Relaxed structures: P42/mnm MgSb2O6(100) on P-421m BaS3(001)

2 cells of MgSb2O6(100) on 2 of BaS3(001), with [010] along [110]; the film is strained by +5.0% and +4.5% in the plane and −4.8% along its normal. The learned potential PET-MAD placed the film on the substrate, for up to three pairs of terminations. DFT then relaxed up to 6 Å on each side of the interface, with the rest of the substrate held and the rest of the film rigid, and the same atoms of each slab alone.

The interface (20 Ba, 16 Mg, 96 O, 60 S and 32 Sb atoms), relaxed in r2SCAN+rVV10:
224
Lattice="6.8689 6.8689 0 -6.8689 6.8689 0 0 0 51.84" pbc="T T F"
S -1.218 2.229 6.543
S -1.218 9.098 6.543
S 1.2 4.654 6.556
S 1.2 11.523 6.556
S -0.012 3.437 7.72
S -0.012 10.306 7.72
Ba -0.005 0.014 8.411
Ba -3.438 3.442 8.409
Ba 3.431 3.442 8.409
Ba -0.005 6.883 8.411
S -3.431 6.87 9.28
S 3.437 6.87 9.28
S -2.194 5.627 10.378
S 4.675 5.627 10.378
S -4.672 8.108 10.382
S 2.197 8.108 10.382
S -1.246 2.189 10.645
S 1.236 4.675 10.641
S -1.246 9.058 10.645
S 1.236 11.544 10.641
S -0.002 3.432 11.759
S -0.002 10.301 11.759
Ba 0 0 12.62
Ba -3.434 3.434 12.62
Ba 3.434 3.434 12.62
Ba 0 6.869 12.62
S -3.434 6.869 13.483
S 3.434 6.869 13.483
S -2.204 5.638 14.606
S 4.665 5.638 14.606
S -4.665 8.1 14.606
S 2.204 8.1 14.606
S -1.231 2.204 14.797
S 1.231 4.665 14.797
S -1.231 9.072 14.797
S 1.231 11.534 14.797
S 0 3.434 15.92
S 0 10.303 15.92
Ba 0 0 16.784
Ba -3.434 3.434 16.784
Ba 3.434 3.434 16.784
Ba 0 6.869 16.784
S -3.434 6.869 17.647
S 3.434 6.869 17.647
S -2.204 5.638 18.77
S 4.665 5.638 18.77
S -4.665 8.1 18.77
S 2.204 8.1 18.77
S -1.231 2.204 18.961
S 1.231 4.665 18.961
S -1.231 9.072 18.961
S 1.231 11.534 18.961
S 0 3.434 20.084
S 0 10.303 20.084
Ba 0 0 20.947
Ba -3.434 3.434 20.947
Ba 3.434 3.434 20.947
Ba 0 6.869 20.947
S 3.447 6.844 21.789
S -3.462 6.885 21.788
S 4.723 5.585 22.84
S -4.721 8.161 22.838
S -2.267 5.651 22.968
S 2.213 8.039 22.968
S -1.247 2.225 23.08
S -1.211 9.059 23.081
S 1.207 4.713 23.213
S 1.277 11.513 23.214
S -0.052 3.455 24.267
S 0.018 10.255 24.267
Ba -0.061 0.083 25.124
Ba -3.348 10.249 25.124
Ba -0.256 6.934 25.192
Ba 3.498 10.054 25.193
S 3.643 6.377 25.74
S -3.94 7.093 25.74
S -2.79 5.908 26.943
S 2.458 7.529 26.942
O -1.475 2.108 27.016
S 5.007 5.441 26.956
S -4.877 8.46 26.953
O -1.34 8.844 27.01
O 2.046 4.39 27.644
O 0.936 12.369 27.641
O -0.283 6.422 27.853
O 2.97 10.039 27.853
Sb -4.402 4.916 28.603
Sb 1.462 5.921 28.605
Sb -2.103 2.662 28.682
Mg 3.702 3.859 28.707
Mg -6.464 7.157 28.706
Sb -0.791 8.219 28.679
O -0.247 2.173 29.476
O -2.477 4.407 29.501
O 0.954 7.846 29.5
O -1.281 10.076 29.473
O 3.217 5.63 29.611
O -4.693 6.67 29.609
O -2.015 7.328 29.906
O 3.874 8.307 29.908
O 0.443 4.896 29.979
O 6.055 6.101 29.976
O -4.223 9.51 29.977
O 1.442 10.766 29.977
Sb 0.862 3.161 30.85
Sb -0.293 11.185 30.847
Mg -1.415 5.453 30.869
Sb 4.311 6.603 30.904
Sb -3.721 7.765 30.903
Mg 1.999 8.908 30.869
O 1.383 1.425 31.753
O -0.896 3.591 31.759
O -3.248 6.01 31.795
O 2.556 7.075 31.797
O 0.136 9.427 31.757
O -2.028 11.705 31.753
O 1.873 4.281 32.18
O -0.318 6.577 32.183
O 5.319 7.726 32.179
O -2.598 8.773 32.178
O 3.123 10.005 32.183
O 0.826 12.196 32.179
Mg 0.295 0.313 33.088
Sb -1.999 2.606 33.089
Mg 3.729 3.748 33.088
Sb -4.283 4.888 33.086
Sb 1.435 6.04 33.089
Sb -0.849 8.323 33.086
O -0.243 2.159 33.988
O -2.527 4.365 33.972
O 3.192 5.593 33.988
O -4.73 6.644 33.989
O 0.907 7.799 33.972
O -1.296 10.079 33.989
O 2.627 2.648 34.42
O 0.421 4.928 34.398
O 6.061 6.083 34.42
O -1.963 7.311 34.399
O 3.855 8.362 34.398
O 1.471 10.745 34.399
Sb 0.869 3.172 35.303
Mg -1.423 5.466 35.302
Sb 4.303 6.607 35.303
Sb -3.718 7.757 35.301
Mg 2.011 8.9 35.302
Sb -0.284 11.191 35.301
O 1.394 1.412 36.185
O -0.886 3.618 36.208
O 4.828 4.846 36.185
O -3.269 6 36.203
O 2.548 7.053 36.208
O 0.165 9.434 36.203
O 1.885 4.287 36.612
O -0.319 6.565 36.629
O 5.32 7.721 36.612
O -2.605 8.767 36.614
O 3.115 9.999 36.629
O 0.829 12.202 36.614
Mg 0.295 0.313 37.517
Sb -1.999 2.606 37.518
Mg 3.729 3.748 37.517
Sb -4.283 4.888 37.516
Sb 1.435 6.04 37.518
Sb -0.849 8.323 37.516
O -0.243 2.159 38.417
O -2.527 4.365 38.402
O 3.192 5.593 38.417
O -4.73 6.644 38.418
O 0.907 7.799 38.402
O -1.296 10.079 38.418
O 2.627 2.648 38.849
O 0.421 4.928 38.828
O 6.061 6.083 38.849
O -1.963 7.311 38.828
O 3.855 8.362 38.828
O 1.471 10.745 38.828
Sb 0.869 3.172 39.732
Mg -1.423 5.466 39.731
Sb 4.303 6.607 39.732
Sb -3.718 7.757 39.731
Mg 2.011 8.9 39.731
Sb -0.284 11.191 39.731
O 1.394 1.415 40.617
O -0.886 3.622 40.649
O 4.829 4.849 40.617
O -3.267 6.003 40.649
O 2.548 7.056 40.649
O 0.167 9.437 40.649
O 1.872 4.275 41.054
O -0.315 6.575 41.079
O 5.306 7.71 41.054
O -2.615 8.761 41.053
O 3.119 10.009 41.079
O 0.819 12.195 41.053
Mg 0.274 0.294 41.926
Mg 3.708 3.729 41.926
Sb -1.998 2.615 41.965
Sb -4.274 4.891 41.965
Sb 1.437 6.05 41.965
Sb -0.84 8.326 41.965
O -0.218 2.139 42.824
O 3.217 5.573 42.824
O -4.75 6.67 42.826
O -1.316 10.104 42.826
O -2.502 4.387 42.88
O 0.933 7.821 42.88
O 2.697 2.716 43.407
O 0.538 4.993 43.358
O 6.131 6.15 43.407
O -1.896 7.425 43.357
O 3.973 8.428 43.358
O 1.538 10.859 43.357
Sb 0.805 3.102 44.175
Sb 4.24 6.537 44.175
Sb -3.787 7.692 44.177
Sb -0.352 11.127 44.177
Mg -1.497 5.395 44.346
Mg 1.938 8.829 44.346
O 1.45 1.472 45.152
O 4.885 4.906 45.152
O -0.561 3.781 45.266
O -3.105 6.328 45.269
O 2.874 7.215 45.266
O 0.329 9.762 45.269

The strained slab of P42/mnm MgSb2O6(100) alone (16 Mg, 96 O and 32 Sb atoms), relaxed in r2SCAN+rVV10:
144
Lattice="6.8689 6.8689 0 -6.8689 6.8689 0 0 0 30.72" pbc="T T F"
O 2.033 4.626 6.508
O 5.467 8.06 6.507
O -2.268 8.925 6.508
O 1.166 12.359 6.507
O -0.282 6.612 6.647
O 3.153 10.046 6.647
Mg 0.206 0.23 7.412
Mg 3.64 3.664 7.412
Sb -2.08 2.545 7.604
Sb -4.348 4.814 7.604
Sb 1.355 5.979 7.604
Sb -0.914 8.248 7.604
O -0.188 2.288 8.421
O -2.457 4.436 8.371
O 3.246 5.723 8.421
O -4.605 6.706 8.419
O 0.977 7.871 8.371
O -1.171 10.141 8.419
O 2.64 2.665 8.897
O 6.075 6.1 8.896
O 0.41 4.955 8.958
O -1.938 7.304 8.958
O 3.844 8.389 8.958
O 1.497 10.738 8.958
Sb 0.872 3.174 9.811
Mg -1.445 5.449 9.85
Sb 4.306 6.608 9.811
Sb -3.72 7.765 9.81
Mg 1.99 8.883 9.85
Sb -0.285 11.2 9.81
O 1.398 1.422 10.693
O -0.902 3.606 10.723
O 4.832 4.857 10.693
O -3.288 5.991 10.722
O 2.532 7.04 10.723
O 0.146 9.426 10.722
O 1.875 4.283 11.128
O 5.31 7.717 11.128
O -2.611 8.769 11.127
O 0.823 12.203 11.127
O -0.326 6.567 11.156
O 3.108 10.001 11.156
Mg 0.29 0.313 12.038
Sb -2.004 2.606 12.039
Mg 3.724 3.748 12.038
Sb -4.288 4.889 12.037
Sb 1.43 6.041 12.039
Sb -0.853 8.323 12.037
O -0.248 2.159 12.938
O -2.532 4.365 12.923
O 3.187 5.593 12.938
O -4.735 6.644 12.939
O 0.903 7.8 12.923
O -1.3 10.079 12.939
O 0.416 4.928 13.348
O -1.968 7.311 13.349
O 3.85 8.363 13.348
O 1.466 10.745 13.349
O 2.622 2.649 13.37
O 6.057 6.083 13.37
Sb 0.864 3.173 14.253
Mg -1.428 5.466 14.252
Sb 4.298 6.607 14.253
Sb -3.723 7.757 14.252
Mg 2.006 8.9 14.252
Sb -0.289 11.191 14.252
O 1.389 1.412 15.135
O 4.824 4.847 15.135
O -0.891 3.619 15.158
O -3.274 6 15.153
O 2.544 7.053 15.158
O 0.16 9.435 15.153
O 1.881 4.287 15.563
O -0.324 6.565 15.579
O 5.315 7.722 15.563
O -2.61 8.768 15.564
O 3.11 9.999 15.579
O 0.824 12.202 15.564
Mg 0.29 0.313 16.467
Sb -2.004 2.606 16.469
Mg 3.724 3.748 16.467
Sb -4.288 4.889 16.466
Sb 1.43 6.041 16.469
Sb -0.853 8.323 16.466
O -0.248 2.159 17.367
O -2.532 4.365 17.352
O 3.187 5.593 17.367
O -4.735 6.644 17.368
O 0.903 7.8 17.352
O -1.3 10.079 17.368
O 2.622 2.649 17.799
O 0.416 4.928 17.778
O 6.057 6.083 17.799
O -1.968 7.311 17.778
O 3.85 8.363 17.778
O 1.466 10.745 17.778
Sb 0.864 3.173 18.682
Mg -1.428 5.466 18.681
Sb 4.298 6.607 18.682
Sb -3.723 7.757 18.681
Mg 2.006 8.9 18.681
Sb -0.289 11.191 18.681
O 1.389 1.415 19.567
O -0.891 3.622 19.599
O 4.824 4.849 19.567
O -3.272 6.003 19.599
O 2.543 7.057 19.599
O 0.162 9.438 19.599
O 1.867 4.276 20.004
O -0.32 6.575 20.029
O 5.301 7.71 20.004
O -2.62 8.761 20.003
O 3.114 10.009 20.029
O 0.814 12.195 20.003
Mg 0.269 0.295 20.876
Sb -2.002 2.615 20.916
Mg 3.703 3.729 20.876
Sb -4.279 4.892 20.915
Sb 1.432 6.05 20.916
Sb -0.845 8.326 20.915
O -0.222 2.139 21.774
O -2.507 4.387 21.83
O 3.212 5.574 21.774
O -4.755 6.67 21.776
O 0.928 7.821 21.83
O -1.321 10.105 21.776
O 0.533 4.994 22.308
O -1.901 7.425 22.307
O 3.968 8.428 22.308
O 1.534 10.86 22.307
O 2.692 2.716 22.357
O 6.126 6.151 22.357
Sb 0.8 3.102 23.125
Sb 4.235 6.537 23.125
Sb -3.791 7.693 23.127
Sb -0.357 11.127 23.127
Mg -1.502 5.395 23.296
Mg 1.933 8.829 23.296
O 1.445 1.472 24.102
O 4.88 4.906 24.102
O -0.566 3.781 24.216
O -3.11 6.328 24.219
O 2.869 7.216 24.216
O 0.324 9.763 24.219
